Relaxed structures from a DFT study of these cases:
- (cyclopentadienyl)tris(dimethylamido)hafnium adsorbed on a full inhibitor layer of 1,2,4-triazole (bound by triazole + NH2* → C2H2N3* + NH3; 3.4 per nm²) on amorphous Si3N4 with 4.3 NH2 and 4.3 NH per nm²
- the reaction N-H* + HfCp(NMe2)3 → N-Hf(C5H5)(NMe2)2* + HNMe2 (HfCp(NMe2)3 = (cyclopentadienyl)tris(dimethylamido)hafnium) at a full inhibitor layer of 1,2,4-triazole (bound by triazole + NH2* → C2H2N3* + NH3; 3.4 per nm²) on amorphous Si3N4 with 4.3 NH2 and 4.3 NH per nm²
- the reaction [C2H2N3]* + HfCp(NMe2)3 → NMe2* + [C2H2N3]Hf(C5H5)(NMe2)2 (HfCp(NMe2)3 = (cyclopentadienyl)tris(dimethylamido)hafnium) at a full inhibitor layer of 1,2,4-triazole (bound by triazole + NH2* → C2H2N3* + NH3; 3.4 per nm²) on amorphous Si3N4 with 4.3 NH2 and 4.3 NH per nm²
- (cyclopentadienyl)tris(dimethylamido)hafnium adsorbed on a full inhibitor layer of 1,2,4-triazole (bound by triazole + NH2* → C2H2N3* + NH3; 3.4 per nm²), less one molecule per cell, on amorphous Si3N4 with 4.3 NH2 and 4.3 NH per nm²
- the reaction N-H* + HfCp(NMe2)3 → N-Hf(C5H5)(NMe2)2* + HNMe2 (HfCp(NMe2)3 = (cyclopentadienyl)tris(dimethylamido)hafnium) at a full inhibitor layer of 1,2,4-triazole (bound by triazole + NH2* → C2H2N3* + NH3; 3.4 per nm²), less one molecule per cell, on amorphous Si3N4 with 4.3 NH2 and 4.3 NH per nm²
- the reaction [C2H2N3]* + HfCp(NMe2)3 → NMe2* + [C2H2N3]Hf(C5H5)(NMe2)2 (HfCp(NMe2)3 = (cyclopentadienyl)tris(dimethylamido)hafnium) at a full inhibitor layer of 1,2,4-triazole (bound by triazole + NH2* → C2H2N3* + NH3; 3.4 per nm²), less one molecule per cell, on amorphous Si3N4 with 4.3 NH2 and 4.3 NH per nm²

They can include metastable forms and reference structures, such as a clean host or a free molecule. Learned potentials proposed many of the starting structures, and made any amorphous part.

A slab (C19H51HfN57Si31), relaxed in r2SCAN+rVV10 with the first 39 atoms held:
159
Lattice="10.7284 0 0 0.5929 10.8538 0 0 0 30" pbc="T T F"
H 2.188 4.547 6
H 5.754 2.33 6.18
H 10.494 4.261 6.169
H 3.997 7.335 6.398
H 6.981 8.052 6.417
H 3.483 2.948 6.589
H 6.258 10.457 6.727
H 5.228 4.859 6.786
Si 1.007 4.577 6.898
H 1.956 8.568 7.009
H 10.335 1.802 7.178
N 3.734 6.919 7.282
Si 5.192 1.868 7.478
N 3.711 2.662 7.536
N 8.811 6.255 7.483
H 2.967 10.382 7.474
N 5.474 0.144 7.553
H 8.732 0.884 7.606
H 11.187 8.916 7.608
N 0.959 6.191 7.706
Si 7.428 7.49 7.714
N 8.138 0.096 7.828
Si 4.791 5.75 7.882
Si 2.231 7.385 7.867
N 10.335 8.554 8.019
N 1.193 3.546 8.275
Si 10.277 6.88 8.401
N 3.258 10.443 8.433
Si 10.619 2.415 8.501
N 6.178 6.616 8.522
Si 6.697 0.455 8.707
N 6.376 2.136 8.839
Si 2.889 3.427 8.774
Si 9.291 9.658 8.783
Si 8.696 4.95 8.914
N 7.897 8.588 8.904
N 9.094 3.269 8.985
N 3.942 4.813 9.137
N 2.371 7.853 9.543
Si 2.258 0.799 9.609
N 0.54 1.162 9.591
Si 3.47 9.264 9.638
Si 7.488 3.029 9.845
N 9.801 5.956 9.787
N 7.274 4.739 9.897
N 3.1 2.257 9.976
N 4.972 8.638 10.021
Si 6.63 8.921 10.032
Si 6.425 6.202 10.216
N 7.11 10.529 10.339
N 9.651 10.542 10.309
Si 3.941 5.092 10.824
N 3.413 10.571 10.796
Si 10.535 0.253 10.924
Si 1.948 7.092 11.113
N 7.055 7.59 11.072
N 2.311 5.35 11.267
N 5.016 6.292 11.253
N 7.74 2.451 11.486
Si 10.026 5.773 11.457
Si 8.444 10.32 11.497
Si 3.665 2.445 11.592
N 4.649 3.793 11.638
Si 4.67 7.949 11.63
N 0.975 9.673 11.614
N 10.507 4.125 11.839
N 11.097 7.066 11.75
N 4.729 1.246 12.181
N 3.023 7.995 12.157
Si 4.34 10.691 12.247
N 10.458 1.362 12.33
Si 9.399 2.789 12.331
Si 1.441 4.231 12.273
N 8.976 8.861 12.36
Si 6.428 1.668 12.496
N 2.196 2.685 12.495
N 8.701 6.026 12.516
Si 7.954 7.526 12.485
Si 10.668 8.578 12.522
H 4.93 4.053 12.593
N 5.265 9.28 12.588
N 7.376 0.33 12.904
Si 2.08 9.336 12.941
Si 1.294 1.383 13.187
H 8.57 5.295 13.215
N 2.929 10.822 13.315
H 5.522 9.201 13.567
H 7.723 10.522 13.637
N 8.956 3.376 13.871
N 1.586 4.987 13.896
H 3.578 5.754 13.872
N 0.855 8.748 13.955
N 6.19 2.434 14.122
N 7.095 7.602 14.062
N 5.533 3.603 14.36
H 9.714 3.817 14.398
H 6.537 5.567 14.393
H 8.286 2.919 14.466
C 2.71 5.481 14.452
C 6.566 6.582 14.766
N 6.969 8.743 14.818
N 1.087 1.83 14.905
N 0.687 4.762 14.897
H 9.295 7.364 15.159
C 6.334 1.803 15.314
H 6.814 0.841 15.414
H 11.18 8.49 15.435
H 9.466 9.915 15.376
N 2.277 2.135 15.517
H 9.815 1.655 15.604
H 2.955 8.151 15.631
C 5.342 3.604 15.67
C 0.118 1.854 15.84
N 2.595 5.592 15.762
N 6.091 6.985 15.931
C 6.357 8.314 15.909
C 1.341 5.137 15.98
H 4.845 4.426 16.164
C 9.623 7.367 16.201
N 5.826 2.513 16.305
H 10.067 6.4 16.405
N 10.6 8.452 16.4
C 9.893 9.749 16.371
H 2.319 10.634 16.358
C 3.084 8.573 16.617
H 10.601 10.55 16.575
H 6.088 8.988 16.71
C 1.929 2.322 16.77
H 8.753 7.507 16.844
N 0.602 2.16 17.032
H 0.901 5.072 16.961
C 2.723 9.88 17.015
H 9.102 9.774 17.125
H 2.662 2.58 17.52
H 3.92 6.868 17.73
C 3.575 7.888 17.745
Hf 1.148 8.387 18.228
C 2.988 10.009 18.4
H 10.439 0.455 18.572
H 10.206 5.231 18.588
H 1.887 4.578 18.92
H 9.748 6.912 18.91
C 3.51 8.767 18.854
H 2.218 0.032 19.004
N 1.106 6.535 19.024
C 10.448 6.115 19.195
H 3.044 5.831 19.397
C 10.037 0.043 19.497
H 8.973 0.314 19.547
C 2.01 5.509 19.49
N 10.809 9.456 19.592
H 3.797 8.536 19.87
H 10.232 5.863 20.242
H 10.544 0.559 20.326
H 1.815 5.268 20.544
C 10.364 8.993 20.894
H 10.56 7.931 21.027
H 9.287 9.167 21.032
H 10.883 9.532 21.7

A slab (C8H28N54Si31), relaxed in r2SCAN+rVV10 with the first 39 atoms held:
121
Lattice="10.7284 0 0 0.5929 10.8538 0 0 0 25" pbc="T T F"
H 2.188 4.547 6
H 5.754 2.33 6.18
H 10.494 4.261 6.169
H 3.997 7.335 6.398
H 6.981 8.052 6.418
H 3.483 2.948 6.589
H 6.258 10.457 6.727
H 5.228 4.859 6.786
Si 1.007 4.577 6.898
H 1.956 8.568 7.009
H 10.335 1.802 7.179
N 3.734 6.919 7.282
Si 5.192 1.868 7.478
N 3.711 2.662 7.536
N 8.811 6.255 7.483
H 2.967 10.382 7.474
N 5.474 0.144 7.553
H 8.732 0.884 7.606
H 11.187 8.916 7.608
N 0.959 6.191 7.706
Si 7.428 7.49 7.714
N 8.138 0.096 7.828
Si 4.791 5.75 7.882
Si 2.231 7.385 7.867
N 10.335 8.554 8.019
N 1.193 3.546 8.275
Si 10.277 6.88 8.401
N 3.258 10.443 8.433
Si 10.619 2.415 8.501
N 6.178 6.616 8.522
Si 6.697 0.455 8.707
N 6.376 2.136 8.839
Si 2.889 3.427 8.774
Si 9.291 9.658 8.783
Si 8.696 4.95 8.914
N 7.897 8.588 8.904
N 9.094 3.269 8.985
N 3.942 4.813 9.137
N 2.371 7.853 9.543
Si 2.256 0.801 9.608
N 0.536 1.148 9.573
Si 3.479 9.262 9.64
Si 7.491 3.031 9.843
N 9.802 5.958 9.788
N 7.274 4.741 9.893
N 3.08 2.267 9.993
N 4.978 8.656 10.047
Si 6.634 8.92 10.034
Si 6.417 6.199 10.214
N 7.11 10.529 10.342
N 9.65 10.525 10.316
Si 3.942 5.087 10.822
N 3.4 10.569 10.799
Si 10.525 0.274 10.914
Si 1.973 7.076 11.109
N 7.031 7.593 11.092
N 5.001 6.298 11.213
N 2.317 5.345 11.282
N 7.755 2.45 11.472
Si 10.031 5.759 11.457
Si 8.432 10.326 11.504
Si 3.667 2.466 11.61
N 4.661 3.801 11.633
N 0.961 9.69 11.629
N 11.111 7.062 11.741
Si 4.712 7.941 11.665
N 10.525 4.124 11.839
N 4.742 1.262 12.169
N 3.036 8.001 12.154
Si 4.361 10.715 12.232
N 10.472 1.367 12.297
Si 9.414 2.791 12.338
Si 1.447 4.243 12.32
Si 10.648 8.569 12.442
N 8.964 8.853 12.369
Si 6.438 1.713 12.494
N 8.715 6.022 12.513
Si 7.935 7.501 12.501
N 2.218 2.707 12.553
H 5.008 4.092 12.565
N 5.275 9.31 12.617
N 7.379 0.36 12.904
Si 2.136 9.366 12.864
Si 1.291 1.399 13.206
H 8.535 5.297 13.208
N 2.945 10.84 13.303
H 5.288 9.161 13.621
H 7.751 10.587 13.667
N 8.99 3.35 13.88
N 1.527 5.056 13.916
N 0.862 8.796 13.889
H 3.558 5.731 13.989
N 6.216 2.557 14.06
N 7.07 7.619 14.056
N 5.759 3.834 14.206
N 5.813 7.119 14.262
H 9.72 3.867 14.376
H 8.402 2.844 14.521
C 2.601 5.641 14.485
H 0.984 8.115 14.626
N 0.49 5.12 14.803
N 0.864 1.764 14.867
H 9.736 0.78 15.248
C 7.446 8.276 15.18
C 6.303 2.01 15.301
H 8.414 8.747 15.28
H 6.636 0.999 15.484
C 5.611 3.964 15.513
C 5.523 7.519 15.492
C 10.584 1.312 15.653
N 1.807 2.352 15.675
N 2.32 6.093 15.693
C 1.017 5.742 15.842
H 5.251 4.877 15.959
H 4.569 7.291 15.952
N 6.503 8.235 16.1
N 5.941 2.867 16.231
H 0.442 5.945 16.733
N 10.797 1.599 16.916
C 1.275 2.233 16.873
H 1.771 2.618 17.751

A slab (C19H51HfN57Si31), relaxed in r2SCAN+rVV10 with the first 39 atoms held:
159
Lattice="10.7284 0 0 0.5929 10.8538 0 0 0 30" pbc="T T F"
H 2.188 4.547 6
H 5.754 2.33 6.18
H 10.494 4.261 6.169
H 3.997 7.335 6.398
H 6.981 8.052 6.418
H 3.483 2.948 6.589
H 6.258 10.457 6.727
H 5.228 4.859 6.786
Si 1.007 4.577 6.898
H 1.956 8.568 7.009
H 10.335 1.802 7.178
N 3.734 6.919 7.282
Si 5.192 1.868 7.478
N 3.711 2.662 7.536
N 8.811 6.255 7.483
H 2.967 10.382 7.474
N 5.474 0.144 7.553
H 8.732 0.884 7.606
H 11.187 8.916 7.608
N 0.959 6.191 7.706
Si 7.428 7.49 7.714
N 8.138 0.096 7.828
Si 4.791 5.75 7.882
Si 2.231 7.385 7.867
N 10.335 8.554 8.019
N 1.193 3.546 8.275
Si 10.277 6.88 8.401
N 3.258 10.443 8.433
Si 10.619 2.415 8.501
N 6.178 6.616 8.522
Si 6.697 0.455 8.707
N 6.376 2.136 8.839
Si 2.889 3.427 8.774
Si 9.291 9.658 8.783
Si 8.696 4.95 8.914
N 7.897 8.588 8.904
N 9.094 3.269 8.985
N 3.942 4.813 9.137
N 2.371 7.853 9.543
Si 2.26 0.798 9.613
N 0.544 1.152 9.571
Si 3.48 9.262 9.633
Si 7.485 3.028 9.849
N 9.804 5.957 9.785
N 7.274 4.74 9.893
N 3.085 2.264 9.991
N 4.977 8.636 10.016
Si 6.634 8.924 10.032
Si 6.425 6.2 10.216
N 7.109 10.532 10.337
N 9.654 10.542 10.304
Si 3.947 5.084 10.828
N 3.418 10.562 10.8
Si 10.526 0.288 10.914
Si 1.972 7.074 11.108
N 7.04 7.595 11.08
N 5.016 6.291 11.249
N 2.325 5.344 11.298
N 7.737 2.447 11.482
Si 10.033 5.757 11.45
Si 8.441 10.335 11.493
Si 3.666 2.455 11.608
N 4.669 3.79 11.631
Si 4.7 7.95 11.631
N 0.968 9.7 11.62
N 0.386 7.057 11.742
N 10.524 4.127 11.844
N 3.035 8.002 12.147
N 4.741 1.255 12.184
N 10.464 1.378 12.287
Si 9.406 2.789 12.335
Si 1.445 4.235 12.327
N 8.982 8.856 12.321
Si 4.358 10.706 12.251
Si 10.657 8.576 12.425
Si 6.441 1.676 12.514
N 8.698 6.013 12.488
Si 7.963 7.515 12.479
N 2.232 2.714 12.561
H 4.953 4.055 12.583
N 5.272 9.287 12.592
N 7.385 0.329 12.907
Si 2.14 9.379 12.859
H 8.604 5.318 13.229
Si 1.263 1.43 13.255
N 2.942 10.848 13.308
H 5.608 9.223 13.548
H 7.797 10.541 13.679
N 8.928 3.372 13.863
N 1.482 5.057 13.94
N 0.867 8.791 13.877
N 6.191 2.436 14.137
N 7.151 7.607 14.061
H 3.524 5.649 14.167
N 5.521 3.602 14.366
H 9.695 3.806 14.377
H 6.46 5.617 14.404
H 8.364 2.813 14.48
C 2.529 5.611 14.587
H 1 8.086 14.589
N 0.383 5.187 14.737
N 0.827 1.911 14.824
C 6.545 6.631 14.769
N 7.107 8.761 14.805
H 9.745 0.834 14.853
H 2.743 2.719 15.163
C 6.402 1.84 15.339
H 6.918 0.898 15.476
C 10.48 1.248 15.543
C 1.894 2.328 15.725
C 5.389 3.637 15.685
C 0.849 5.806 15.806
N 2.174 6.094 15.766
N 6.105 7.078 15.931
C 6.473 8.384 15.903
H 3.362 9.784 15.867
H 9.628 8.775 16.001
H 0.144 0.429 16.157
H 9.973 1.96 16.208
H 4.914 4.469 16.186
H 2.24 1.492 16.345
N 5.918 2.573 16.327
H 1.534 3.12 16.393
H 10.933 6.06 16.635
H 2.113 8.752 16.577
H 6.294 9.082 16.706
C 3.068 9.238 16.778
C 9.623 9.456 16.839
H 3.807 8.44 16.946
N 8.674 10.386 17.042
H 4.023 0.443 17.262
N 10.579 9.481 17.76
N 2.962 10.145 17.907
C 8.502 0.15 18.153
C 4.235 10.79 18.161
H 5.008 10.063 18.467
H 7.987 0.975 18.622
H 0.865 1.623 18.585
N 10.231 10.495 18.622
H 1.362 6.778 18.66
H 3.552 0.678 18.955
Hf 1.503 9.836 19.299
H 3.747 7.66 19.462
C 1.046 1.854 19.639
C 1.545 7.36 19.551
H 1.926 2.512 19.677
H 0.183 2.425 20.012
C 2.81 7.828 19.972
N 1.264 0.64 20.417
H 10.238 7.638 20.419
C 0.573 7.816 20.478
C 2.62 8.593 21.146
C 1.236 8.576 21.464
H 3.396 9.099 21.697
C 1.545 0.978 21.791
H 2.446 1.605 21.871
H 0.72 1.55 22.241
H 0.77 9.073 22.301
H 1.702 0.086 22.395

A slab (C8H32N52Si31), relaxed in r2SCAN+rVV10 with the first 39 atoms held:
123
Lattice="10.7284 0 0 0.5929 10.8538 0 0 0 30" pbc="T T F"
H 2.188 4.547 6
H 5.754 2.33 6.18
H 10.494 4.261 6.169
H 3.997 7.335 6.398
H 6.981 8.052 6.417
H 3.483 2.948 6.589
H 6.258 10.457 6.727
H 5.228 4.859 6.786
Si 1.007 4.577 6.898
H 1.956 8.568 7.009
H 10.335 1.802 7.178
N 3.734 6.919 7.282
Si 5.192 1.868 7.478
N 3.711 2.662 7.536
N 8.811 6.255 7.483
H 2.967 10.382 7.474
N 5.474 0.144 7.553
H 8.732 0.884 7.606
H 11.187 8.916 7.608
N 0.959 6.191 7.706
Si 7.428 7.49 7.714
N 8.138 0.096 7.828
Si 4.791 5.75 7.882
Si 2.231 7.385 7.867
N 10.335 8.554 8.019
N 1.193 3.546 8.275
Si 10.277 6.88 8.401
N 3.258 10.443 8.433
Si 10.619 2.415 8.501
N 6.178 6.616 8.522
Si 6.697 0.455 8.707
N 6.376 2.136 8.839
Si 2.889 3.427 8.774
Si 9.291 9.658 8.783
Si 8.696 4.95 8.914
N 7.897 8.588 8.904
N 9.094 3.269 8.985
N 3.942 4.813 9.137
N 2.371 7.853 9.543
Si 2.259 0.798 9.612
N 0.543 1.151 9.569
Si 3.479 9.262 9.633
Si 7.487 3.029 9.846
N 9.802 5.958 9.787
N 7.274 4.74 9.893
N 3.079 2.266 9.994
N 4.978 8.639 10.019
Si 6.635 8.923 10.033
Si 6.427 6.201 10.217
N 7.108 10.533 10.336
N 9.654 10.543 10.302
Si 3.944 5.084 10.828
N 3.416 10.562 10.798
Si 10.526 0.285 10.912
Si 1.968 7.074 11.108
N 7.042 7.595 11.083
N 5.016 6.29 11.248
N 2.321 5.343 11.297
N 7.737 2.449 11.478
Si 10.03 5.761 11.454
Si 8.441 10.34 11.491
Si 3.654 2.454 11.614
N 4.658 3.79 11.637
Si 4.696 7.948 11.628
N 0.97 9.698 11.617
N 11.111 7.062 11.742
N 10.52 4.13 11.849
N 3.034 8 12.145
N 4.735 1.254 12.18
Si 4.358 10.702 12.248
N 10.46 1.375 12.284
Si 9.406 2.79 12.337
Si 1.442 4.237 12.332
N 8.981 8.867 12.325
Si 10.656 8.581 12.431
Si 6.434 1.684 12.499
N 8.699 6.023 12.498
Si 7.964 7.527 12.488
N 2.221 2.708 12.572
H 4.937 4.058 12.59
N 5.275 9.282 12.594
N 7.376 0.338 12.903
Si 2.14 9.376 12.86
H 8.614 5.332 13.245
Si 1.257 1.415 13.26
N 2.948 10.84 13.311
H 5.53 9.197 13.572
H 7.766 10.539 13.658
N 8.936 3.365 13.87
N 1.497 5.062 13.936
N 0.865 8.803 13.876
N 6.185 2.452 14.118
H 3.511 5.77 14.067
N 7.151 7.617 14.072
H 6.437 5.622 14.325
N 5.513 3.613 14.356
H 9.708 3.793 14.386
H 8.37 2.808 14.486
C 2.542 5.677 14.534
H 0.976 8.132 14.625
C 6.517 6.622 14.727
H 9.726 0.76 14.811
N 0.801 1.842 14.841
N 0.43 5.132 14.785
N 7.086 8.747 14.853
H 2.648 2.776 15.217
C 6.377 1.845 15.315
H 6.888 0.9 15.419
C 10.459 1.132 15.528
C 5.362 3.633 15.673
N 2.214 6.145 15.724
C 1.857 2.254 15.758
C 0.912 5.782 15.829
N 6.037 7.03 15.886
C 6.41 8.333 15.913
H 0.116 0.272 16.09
H 9.957 1.804 16.235
H 4.884 4.46 16.178
H 2.305 1.398 16.279
N 5.881 2.559 16.308
H 1.451 2.94 16.509
H 11.028 6 16.692
H 6.182 8.998 16.733

A molecule (C11H19HfN5), relaxed in r2SCAN+rVV10:
36
C11H19HfN5
C -2.911 2.057 0.442
N -3.779 1.959 -0.571
C -3.25 0.978 -1.317
N -2.123 0.488 -0.812
N -1.9 1.197 0.343
H -3.002 2.755 1.259
H -3.68 0.614 -2.237
Hf -0.196 -0.198 0.133
C -1.266 -2.447 0.218
C 0.129 -2.657 0.124
C 0.719 -2.184 1.32
C -0.318 -1.706 2.163
C -1.541 -1.865 1.482
H -1.995 -2.672 -0.545
H 0.654 -3.076 -0.72
H 1.774 -2.191 1.547
H -0.191 -1.268 3.141
H -2.514 -1.566 1.841
C 0.173 -0.619 -2.879
N 0.777 -0.116 -1.661
C 2.193 0.114 -1.859
H -0.892 -0.808 -2.741
H 0.279 0.102 -3.703
H 0.645 -1.558 -3.211
H 2.367 0.852 -2.656
H 2.656 0.482 -0.944
H 2.718 -0.807 -2.158
C 1.949 0.78 2.381
N 1.129 0.908 1.201
C 1.198 2.269 0.685
H 3 1.019 2.16
H 1.626 1.47 3.174
H 1.913 -0.232 2.779
H 0.821 2.999 1.415
H 0.607 2.379 -0.23
H 2.232 2.547 0.435

A slab (C17H51HfN55Si31), relaxed in r2SCAN+rVV10 with the first 39 atoms held:
155
Lattice="10.7284 0 0 0.5929 10.8538 0 0 0 30" pbc="T T F"
H 2.188 4.547 6
H 5.754 2.33 6.18
H 10.494 4.261 6.169
H 3.997 7.335 6.398
H 6.981 8.052 6.418
H 3.483 2.948 6.589
H 6.258 10.457 6.727
H 5.228 4.859 6.786
Si 1.007 4.577 6.898
H 1.956 8.568 7.009
H 10.335 1.802 7.178
N 3.734 6.919 7.282
Si 5.192 1.868 7.478
N 3.711 2.662 7.536
N 8.811 6.255 7.483
H 2.967 10.382 7.474
N 5.474 0.144 7.553
H 8.732 0.884 7.606
H 11.187 8.916 7.608
N 0.959 6.191 7.706
Si 7.428 7.49 7.714
N 8.138 0.096 7.828
Si 4.791 5.75 7.882
Si 2.231 7.385 7.867
N 10.335 8.554 8.019
N 1.193 3.546 8.275
Si 10.277 6.88 8.401
N 3.258 10.443 8.433
Si 10.619 2.415 8.501
N 6.178 6.616 8.522
Si 6.697 0.455 8.707
N 6.376 2.136 8.839
Si 2.889 3.427 8.774
Si 9.291 9.658 8.783
Si 8.696 4.95 8.914
N 7.897 8.588 8.904
N 9.094 3.269 8.985
N 3.942 4.813 9.137
N 2.371 7.853 9.543
Si 2.259 0.796 9.615
N 0.537 1.131 9.552
Si 3.488 9.261 9.632
Si 7.505 3.022 9.84
N 9.8 5.958 9.786
N 7.272 4.735 9.889
N 3.051 2.273 10.015
N 4.982 8.633 10.023
Si 6.642 8.92 10.036
Si 6.424 6.193 10.212
N 7.098 10.533 10.342
N 9.64 10.521 10.317
Si 3.927 5.1 10.826
N 3.428 10.562 10.803
Si 10.526 0.259 10.888
Si 1.956 7.081 11.108
N 7.057 7.581 11.072
N 5.016 6.29 11.246
N 2.303 5.351 11.294
N 7.81 2.437 11.446
Si 10.024 5.756 11.447
Si 8.416 10.366 11.519
Si 3.653 2.457 11.636
N 4.618 3.801 11.607
Si 4.698 7.944 11.634
N 0.968 9.678 11.607
N 11.096 7.064 11.746
N 10.516 4.127 11.851
N 3.034 7.994 12.149
N 4.742 1.275 12.234
Si 4.389 10.711 12.248
N 10.501 1.353 12.258
Si 9.427 2.76 12.308
Si 1.433 4.257 12.348
Si 10.634 8.582 12.433
N 8.951 8.881 12.375
H 5.15 3.971 12.465
N 8.682 6.002 12.488
Si 7.947 7.515 12.49
Si 6.458 1.791 12.553
N 2.215 2.726 12.628
N 5.282 9.277 12.601
Si 2.14 9.363 12.847
N 7.376 0.398 12.918
Si 1.283 1.381 13.205
N 2.947 10.835 13.302
H 8.836 5.535 13.376
H 5.62 9.196 13.555
N 6.227 3.016 13.72
H 7.788 10.657 13.722
N 9.041 3.159 13.931
N 0.861 8.811 13.874
H 7.103 3.419 14.045
N 1.417 5.074 13.953
N 7.079 7.478 14.048
H 6.335 5.473 14.153
H 9.708 3.778 14.391
H 3.484 5.348 14.433
H 5.618 2.785 14.5
H 8.763 2.416 14.561
N 10.989 5.36 14.624
C 6.444 6.435 14.637
H 0.967 8.138 14.622
C 2.45 5.466 14.727
N 0.711 1.603 14.874
N 7.042 8.538 14.918
H 9.995 0.04 15.057
H 5.105 10.852 15.128
C 10.485 0.887 15.515
C 5.005 0.748 15.728
N 1.147 2.588 15.717
C 0.689 5.899 15.752
N 6.001 6.754 15.837
H 3.404 2.297 15.948
N 2.036 5.996 15.863
C 6.393 8.048 15.963
H 7.614 10.734 16.108
C 6.322 0.692 16.241
C 4.412 1.966 16.162
H 3.859 9.466 16.198
H 10.73 6.235 16.515
H 2.151 9.812 16.506
N 10.272 1.357 16.729
C 0.422 2.393 16.801
H 6.211 8.65 16.846
C 5.372 2.654 16.945
C 6.547 1.866 16.995
C 3.099 9.512 16.98
H 5.229 3.612 17.421
H 2.965 8.488 17.359
H 7.46 2.109 17.52
H 0.532 3.02 17.673
N 3.473 10.43 18.042
Hf 4.675 0.533 18.213
H 8.283 8.941 18.326
H 8.383 10.707 18.451
H 1.458 10.763 18.599
H 3.094 2.979 18.748
C 7.934 9.819 18.895
N 6.486 9.896 18.914
C 2.419 10.468 19.044
H 6.272 7.79 19.065
H 4.848 8.731 19.547
H 2.272 9.476 19.501
C 5.938 8.714 19.563
H 2.074 0.317 19.839
N 4.341 1.686 19.85
C 3.505 2.865 19.756
H 8.337 9.716 19.912
H 4.061 3.785 19.994
H 2.654 2.808 20.451
H 6.267 8.647 20.611
H 5.494 0.625 21.238
C 4.876 1.522 21.184
H 5.493 2.382 21.484
H 4.07 1.428 21.927

A slab (C17H51HfN55Si31), relaxed in r2SCAN+rVV10 with the first 39 atoms held:
155
Lattice="10.7284 0 0 0.5929 10.8538 0 0 0 30" pbc="T T F"
H 2.188 4.547 6
H 5.754 2.33 6.18
H 10.494 4.261 6.169
H 3.997 7.335 6.398
H 6.981 8.052 6.417
H 3.483 2.948 6.589
H 6.258 10.457 6.727
H 5.228 4.859 6.786
Si 1.007 4.577 6.898
H 1.956 8.568 7.009
H 10.335 1.802 7.178
N 3.734 6.919 7.282
Si 5.192 1.868 7.478
N 3.711 2.662 7.536
N 8.811 6.255 7.483
H 2.967 10.382 7.474
N 5.474 0.144 7.553
H 8.732 0.884 7.606
H 11.187 8.916 7.608
N 0.959 6.191 7.706
Si 7.428 7.49 7.714
N 8.138 0.096 7.828
Si 4.791 5.75 7.882
Si 2.231 7.385 7.867
N 10.335 8.554 8.019
N 1.193 3.546 8.275
Si 10.277 6.88 8.401
N 3.258 10.443 8.433
Si 10.619 2.415 8.501
N 6.178 6.616 8.522
Si 6.697 0.455 8.707
N 6.376 2.136 8.839
Si 2.889 3.427 8.774
Si 9.291 9.658 8.783
Si 8.696 4.95 8.914
N 7.897 8.588 8.904
N 9.094 3.269 8.985
N 3.942 4.813 9.137
N 2.371 7.853 9.543
Si 2.259 0.796 9.614
N 0.536 1.137 9.563
Si 3.487 9.261 9.63
Si 7.499 3.024 9.845
N 9.803 5.957 9.788
N 7.272 4.736 9.888
N 3.068 2.266 10.003
N 4.982 8.631 10.017
Si 6.641 8.917 10.037
Si 6.426 6.196 10.211
N 7.099 10.53 10.343
N 9.64 10.518 10.322
Si 3.931 5.103 10.824
N 3.426 10.561 10.8
Si 10.524 0.261 10.9
Si 1.954 7.086 11.111
N 7.068 7.578 11.066
N 5.017 6.295 11.246
N 2.307 5.355 11.295
Si 10.026 5.757 11.45
N 7.792 2.451 11.462
Si 8.415 10.351 11.519
Si 3.667 2.456 11.619
N 4.639 3.802 11.602
Si 4.692 7.949 11.631
N 0.963 9.677 11.611
N 11.095 7.068 11.753
N 10.513 4.125 11.857
N 3.032 8 12.15
N 4.744 1.271 12.223
Si 4.389 10.707 12.243
N 10.498 1.355 12.279
Si 9.419 2.764 12.32
Si 1.437 4.254 12.341
N 8.944 8.873 12.394
H 5.111 4 12.483
N 8.688 6.001 12.494
Si 7.938 7.507 12.498
Si 10.632 8.584 12.451
Si 6.454 1.774 12.565
N 2.224 2.727 12.585
N 5.287 9.281 12.586
N 7.387 0.39 12.914
Si 2.138 9.37 12.851
Si 1.303 1.392 13.187
N 2.952 10.839 13.295
H 8.824 5.515 13.374
H 5.616 9.201 13.549
H 7.822 10.657 13.728
N 6.167 2.883 13.837
N 9.008 3.153 13.939
N 1.423 5.077 13.941
N 0.861 8.831 13.883
H 6.491 5.314 13.989
N 7.008 7.39 14.017
H 6.983 3.28 14.286
H 3.46 5.638 14.287
H 9.677 3.769 14.403
H 5.429 2.66 14.491
C 6.42 6.265 14.495
H 8.762 2.388 14.553
C 2.436 5.642 14.63
N 11.003 5.259 14.664
H 0.966 8.19 14.658
N 0.866 1.717 14.872
N 6.72 8.413 14.882
H 9.91 0.454 15.25
C 10.645 1.143 15.634
N 5.768 6.498 15.615
H 6.866 0.432 15.709
N 1.66 2.502 15.669
C 0.688 5.923 15.729
H 9.239 9.644 15.695
N 2.015 6.192 15.755
C 5.983 7.823 15.81
H 10.732 6.225 16.509
H 5.588 8.37 16.651
C 6.889 0.35 16.811
H 9.294 4.322 16.798
C 9.315 9.715 16.796
N 10.76 1.536 16.889
C 1.112 2.37 16.854
H 8.046 3.099 17.079
H 10.363 9.56 17.062
H 6.793 10.38 17.065
H 6.473 1.267 17.232
H 8.739 8.852 17.182
N 8.226 0.119 17.305
C 8.645 3.877 17.573
H 1.48 2.899 17.718
H 7.938 4.657 17.9
H 1.532 10.151 18.535
N 9.407 3.325 18.671
H 10.874 4.852 18.664
Hf 9.143 1.287 18.805
C 10.169 4.341 19.343
C 0.981 10.595 19.351
H 5.395 0.595 19.544
H 7.409 10.393 19.489
N 7.266 1.589 19.622
H 1.512 1.622 19.743
H 10.064 9.132 19.701
H 9.523 5.128 19.768
C 6.418 0.457 19.929
H 5.712 3 19.861
C 0.685 0.97 19.981
H 7.362 3.639 20.031
C 10.554 10.058 19.965
C 6.726 2.78 20.236
H 10.75 3.914 20.162
C 9.554 0.097 20.984
H 6.322 0.298 21.017
C 10.45 1.189 20.992
H 6.634 2.677 21.331
H 9.29 10.831 21.628
H 10.396 2.042 21.651
